Relaxed structures from a DFT study of an SnS-type monolayer of SnTe; at +2% biaxial strain

They can include metastable forms, forms that only their symmetry keeps from distorting, and reference structures, such as a clean host or a free molecule. Many lattices were held, and may come from another functional.

A free-standing sheet (2 Sn and 2 Te atoms), relaxed in r2SCAN+rVV10:
4
Lattice="4.6972 0 0 0 4.5905 0 0 0 18" pbc="T T F"
Te 0.199 0 7.487
Sn 2.548 2.295 7.641
Sn 0.199 0 10.359
Te 2.548 2.295 10.513

A free-standing sheet (2 Sn and 2 Te atoms), relaxed in r2SCAN+rVV10:
4
Lattice="4.6972 0 0 0 4.5905 0 0 0 18" pbc="T T F"
Te 0.042 0.001 7.534
Sn 2.704 2.293 7.632
Sn 0.356 0 10.41
Te 2.391 2.296 10.507

A free-standing sheet (2 Sn and 2 Te atoms), relaxed in r2SCAN+rVV10:
4
Lattice="4.6972 0 0 0 4.5905 0 0 0 18" pbc="T T F"
Te 0.209 0 7.488
Sn 2.454 2.295 7.636
Sn 0.293 0 10.364
Te 2.538 2.295 10.512

A free-standing sheet (2 Sn and 2 Te atoms), relaxed in r2SCAN+rVV10:
4
Lattice="4.6972 0 0 0 4.5905 0 0 0 18" pbc="T T F"
Te 0.199 4.455 7.51
Sn 2.548 2.431 7.616
Sn 0.199 0.136 10.384
Te 2.548 2.16 10.49

A free-standing sheet (2 Sn and 2 Te atoms), relaxed in r2SCAN+rVV10 while held at one point of the path of reversal:
4
Lattice="4.6972 0 0 0 4.5905 0 0 0 18" pbc="T T F"
Te 0.199 4.455 7.527
Sn 2.548 2.431 7.641
Sn 0.198 0.136 10.401
Te 2.548 2.16 10.514

A free-standing sheet (2 Sn and 2 Te atoms), relaxed in r2SCAN:
4
Lattice="4.7832 0 0 0 4.5951 0 0 0 18" pbc="T T F"
Te 0.203 0 7.493
Sn 2.594 2.298 7.638
Sn 0.203 0 10.362
Te 2.594 2.298 10.507

A free-standing sheet (2 Sn and 2 Te atoms), relaxed in r2SCAN:
4
Lattice="4.7832 0 0 0 4.5951 0 0 0 18" pbc="T T F"
Te 0.014 0.001 7.55
Sn 2.781 2.296 7.611
Sn 0.392 0 10.423
Te 2.407 2.298 10.484

A free-standing sheet (2 Sn and 2 Te atoms), relaxed in r2SCAN:
4
Lattice="4.7832 0 0 0 4.5951 0 0 0 18" pbc="T T F"
Te 0.24 0 7.508
Sn 2.353 2.298 7.603
Sn 0.444 0 10.397
Te 2.557 2.298 10.492

A free-standing sheet (2 Sn and 2 Te atoms), relaxed in r2SCAN:
4
Lattice="4.7832 0 0 0 4.5951 0 0 0 18" pbc="T T F"
Te 0.203 4.441 7.521
Sn 2.594 2.452 7.609
Sn 0.203 0.154 10.391
Te 2.594 2.143 10.479

A free-standing sheet (2 Sn and 2 Te atoms), relaxed in r2SCAN while held at one point of the path of reversal:
4
Lattice="4.7832 0 0 0 4.5951 0 0 0 18" pbc="T T F"
Te 0.203 4.44 7.54
Sn 2.595 2.451 7.633
Sn 0.202 0.155 10.409
Te 2.594 2.144 10.501

A free-standing sheet (2 Sn and 2 Te atoms), relaxed in PBEsol:
4
Lattice="4.5625 0 0 0 4.5626 0 0 0 18" pbc="T T F"
Te 0.122 0.008 7.477
Sn 2.545 2.272 7.688
Sn 0.264 4.556 10.354
Te 2.404 2.289 10.564

A free-standing sheet (2 Sn and 2 Te atoms), relaxed in PBEsol:
4
Lattice="4.5625 0 0 0 4.5626 0 0 0 18" pbc="T T F"
Te 0.194 0 7.453
Sn 2.475 2.281 7.672
Sn 0.193 0 10.328
Te 2.474 2.281 10.547

A free-standing sheet (2 Sn and 2 Te atoms), relaxed in PBEsol:
4
Lattice="4.5625 0 0 0 4.5626 0 0 0 18" pbc="T T F"
Te 0.193 4.491 7.456
Sn 2.475 2.353 7.667
Sn 0.193 0.072 10.333
Te 2.475 2.209 10.544

A free-standing sheet (2 Sn and 2 Te atoms), relaxed in PBEsol while held at one point of the path of reversal:
4
Lattice="4.5625 0 0 0 4.5626 0 0 0 18" pbc="T T F"
Te 0.193 4.491 7.478
Sn 2.474 2.352 7.688
Sn 0.195 0.07 10.354
Te 2.475 2.211 10.564

A free-standing sheet (2 Sn and 2 Te atoms), relaxed in LDA:
4
Lattice="4.5246 0 0 0 4.5247 0 0 0 18" pbc="T T F"
Te 0.121 0.008 7.492
Sn 2.524 2.253 7.689
Sn 0.262 4.518 10.352
Te 2.384 2.271 10.55

A free-standing sheet (2 Sn and 2 Te atoms), relaxed in LDA:
4
Lattice="4.5246 0 0 0 4.5247 0 0 0 18" pbc="T T F"
Te 0.192 0 7.467
Sn 2.455 2.262 7.673
Sn 0.191 0 10.327
Te 2.454 2.262 10.533

A free-standing sheet (2 Sn and 2 Te atoms), relaxed in LDA:
4
Lattice="4.5246 0 0 0 4.5247 0 0 0 18" pbc="T T F"
Te 0.192 4.453 7.471
Sn 2.454 2.334 7.668
Sn 0.192 0.071 10.332
Te 2.454 2.191 10.529

A free-standing sheet (2 Sn and 2 Te atoms), relaxed in LDA while held at one point of the path of reversal:
4
Lattice="4.5246 0 0 0 4.5247 0 0 0 18" pbc="T T F"
Te 0.191 4.454 7.492
Sn 2.453 2.333 7.689
Sn 0.193 0.069 10.353
Te 2.455 2.193 10.55
